Relaxed structures: R-3m Bi2Te2S(0001) on P-3m1 HfS2(0001)

3 cells of Bi2Te2S(0001) on 4 of HfS2(0001), with [1-100] along [11-20]; the film is strained by −1.6% and −1.6% in the plane and +1.8% along its normal. The learned potential PET-MAD placed the film on the substrate, for up to three pairs of terminations. DFT then relaxed up to 6 Å on each side of the interface, with the rest of the substrate held and the rest of the film rigid, and the same atoms of each slab alone.

The interface (18 Bi, 16 Hf, 41 S and 18 Te atoms), relaxed in r2SCAN+rVV10:
93
Lattice="7.2596 0 0 -3.6298 6.287 0 0 0 64.8" pbc="T T F"
S 1.813 1.04 6.54
S 5.443 1.04 6.54
S -0.002 4.183 6.54
S 3.628 4.183 6.54
Hf 1.81 3.13 7.975
Hf 5.439 3.13 7.975
Hf -0.005 6.273 7.975
Hf 3.624 6.273 7.975
S -0.003 2.088 9.41
S 3.626 2.088 9.41
S -1.818 5.232 9.41
S 1.812 5.232 9.41
S 1.815 1.048 12.421
S 5.445 1.048 12.421
S 0 4.191 12.421
S 3.63 4.191 12.421
Hf 0 0 13.857
Hf 3.63 0 13.857
Hf -1.815 3.143 13.857
Hf 1.815 3.143 13.857
S 0 2.096 15.293
S 3.63 2.096 15.293
S -1.815 5.239 15.293
S 1.815 5.239 15.293
S 1.815 1.048 18.306
S 5.445 1.048 18.306
S 0 4.191 18.306
S 3.63 4.191 18.306
Hf 0 0 19.742
Hf 3.63 0 19.742
Hf -1.815 3.143 19.742
Hf 1.815 3.143 19.742
S 0 2.096 21.178
S 3.63 2.096 21.178
S -1.815 5.239 21.178
S 1.815 5.239 21.178
S 1.814 1.058 24.158
S 5.443 1.054 24.152
S 0.002 4.204 24.152
S 3.625 4.203 24.151
Hf -0.002 0.008 25.592
Hf 3.63 0.011 25.594
Hf -1.817 3.154 25.585
Hf 1.812 3.155 25.593
S -0.01 2.1 27.022
S 3.628 2.116 27.027
S -1.809 5.247 27.025
S 1.814 5.25 27.043
Te 4.251 0.933 30.422
Te 0.625 3.046 30.432
Te 4.236 5.125 30.426
Bi 6.667 0.94 32.223
Bi 3.041 3.034 32.228
Bi -0.594 5.135 32.225
S 1.826 0.94 33.994
S 5.46 3.036 33.991
S 1.827 5.132 33.983
Bi 4.248 0.941 35.751
Bi 0.618 3.037 35.751
Bi 4.248 5.133 35.751
Te 6.668 0.941 37.559
Te 3.038 3.037 37.559
Te -0.592 5.133 37.559
Te 1.828 0.941 40.794
Te 5.458 3.037 40.794
Te 1.828 5.133 40.794
Bi 4.248 0.941 42.602
Bi 0.618 3.037 42.602
Bi 4.248 5.133 42.602
S 6.668 0.941 44.362
S 3.038 3.037 44.362
S -0.592 5.133 44.362
Bi 1.828 0.941 46.123
Bi 5.458 3.037 46.123
Bi 1.828 5.133 46.123
Te 4.248 0.941 47.931
Te 0.618 3.037 47.931
Te 4.248 5.133 47.931
Te 6.668 0.941 51.166
Te 3.038 3.037 51.166
Te -0.592 5.133 51.166
Bi 1.828 0.941 52.974
Bi 5.458 3.037 52.974
Bi 1.828 5.133 52.974
S 4.247 0.941 54.724
S 0.617 3.037 54.724
S 4.247 5.133 54.724
Bi 6.672 0.947 56.493
Bi 3.042 3.043 56.493
Bi -0.588 5.139 56.493
Te 1.836 0.948 58.297
Te 5.465 3.044 58.297
Te 1.836 5.139 58.297

The strained slab of R-3m Bi2Te2S(0001) alone (18 Bi, 9 S and 18 Te atoms), relaxed in r2SCAN+rVV10:
45
Lattice="7.2596 0 0 -3.6298 6.287 0 0 0 40.96" pbc="T T F"
Te 4.249 0.939 6.541
Te 0.617 3.037 6.541
Te 4.249 5.13 6.542
Bi 6.667 0.943 8.346
Bi 3.036 3.039 8.346
Bi -0.594 5.136 8.347
S 1.831 0.942 10.117
S 5.459 3.036 10.118
S 1.828 5.133 10.118
Bi 4.246 0.942 11.872
Bi 0.616 3.038 11.872
Bi 4.246 5.134 11.872
Te 6.666 0.942 13.681
Te 3.036 3.038 13.681
Te -0.594 5.134 13.681
Te 1.826 0.942 16.915
Te 5.456 3.038 16.915
Te 1.826 5.134 16.915
Bi 4.246 0.942 18.724
Bi 0.616 3.038 18.724
Bi 4.246 5.134 18.724
S 6.666 0.942 20.484
S 3.036 3.038 20.484
S -0.594 5.134 20.484
Bi 1.826 0.942 22.244
Bi 5.456 3.038 22.244
Bi 1.826 5.134 22.244
Te 4.246 0.942 24.052
Te 0.616 3.038 24.052
Te 4.246 5.134 24.052
Te 6.666 0.942 27.287
Te 3.036 3.038 27.287
Te -0.594 5.134 27.287
Bi 1.826 0.942 29.095
Bi 5.456 3.038 29.095
Bi 1.826 5.134 29.095
S 4.245 0.943 30.845
S 0.615 3.038 30.845
S 4.245 5.134 30.845
Bi 6.67 0.948 32.615
Bi 3.04 3.044 32.615
Bi -0.59 5.14 32.615
Te 1.834 0.949 34.419
Te 5.464 3.045 34.419
Te 1.834 5.141 34.419
